Relaxed crystal structures

Rb3BiO4 (P-421c), relaxed in PBE:
{"group": "P-42_1c", "cell": {"a": 7.074, "c": 7.724}, "sites": [["Rb", "4d", 0, 0.5, 0.3315], ["Rb", "2a", 0, 0, 0], ["Bi", "2b", 0, 0, 0.5], ["O", "8e", 0.3087, 0.3609, 0.1492]]}

Rb2CaOsO6 (Fm-3m), relaxed in PBE:
{"group": "Fm-3m", "cell": {"a": 8.493}, "sites": [["Rb", "8c", 0.25, 0.25, 0.25], ["Ca", "4b", 0.5, 0.5, 0.5], ["Os", "4a", 0, 0, 0], ["O", "24e", 0.2201, 0, 0]]}

Rb2OsO5 (I4mm), relaxed in PBE:
{"group": "I4mm", "cell": {"a": 6.606, "c": 8.048}, "sites": [["Rb", "4b", 0, 0.5, 0.25], ["Os", "2a", 0, 0, 0.0162], ["O", "8c", 0.1876, 0.1876, -0.0414], ["O", "2a", 0, 0, 0.2326]]}

Rb3TlO3 (C2/m), relaxed in PBE:
{"group": "C2/m", "cell": {"a": 7.826, "b": 12.222, "c": 7.14, "beta": 99.86}, "sites": [["Rb", "4g", 0, 0.2524, 0], ["Rb", "4h", 0, 0.1949, 0.5], ["Rb", "4i", 0.6326, 0, 0.3525], ["Tl", "4i", 0.1877, 0, 0.1468], ["O", "8j", 0.3117, 0.1459, 0.2727], ["O", "4i", 0.097, 0, 0.8289]]}

RbTlO (C2/m), relaxed in PBE:
{"group": "C2/m", "cell": {"a": 13.756, "b": 3.786, "c": 6.552, "beta": 106.8}, "sites": [["Rb", "4i", 0.8728, 0, 0.6551], ["Tl", "4i", 0.3549, 0, 0.1464], ["O", "4i", 0.2503, 0, 0.7885]]}

Rb3TlO3 (P-1), relaxed in PBE:
{"group": "P-1", "cell": {"a": 7.478, "b": 7.115, "c": 7.359, "alpha": 90.45, "beta": 98.35, "gamma": 117.78}, "sites": [["Rb", "2i", 0.762, 0.2788, 1.0134], ["Rb", "2i", 0.7977, 0.2157, 0.5268], ["Rb", "2i", 0.6397, 0.6332, 0.3441], ["Tl", "2i", 0.1839, 0.1717, 0.1585], ["O", "2i", 0.155, 0.4179, 0.3043], ["O", "2i", 0.4663, 0.1649, 0.2566], ["O", "2i", 0.0631, 0.1732, 0.8595]]}

Rb2CdO2 (Pbcn), relaxed in PBE:
{"group": "Pbcn", "cell": {"a": 10.718, "b": 6.5, "c": 6.365}, "sites": [["Rb", "8d", 0.3441, 0.1111, 0.1018], ["Cd", "4c", 0, 0.0354, 0.25], ["O", "8d", 0.0952, 0.1896, 0.9835]]}
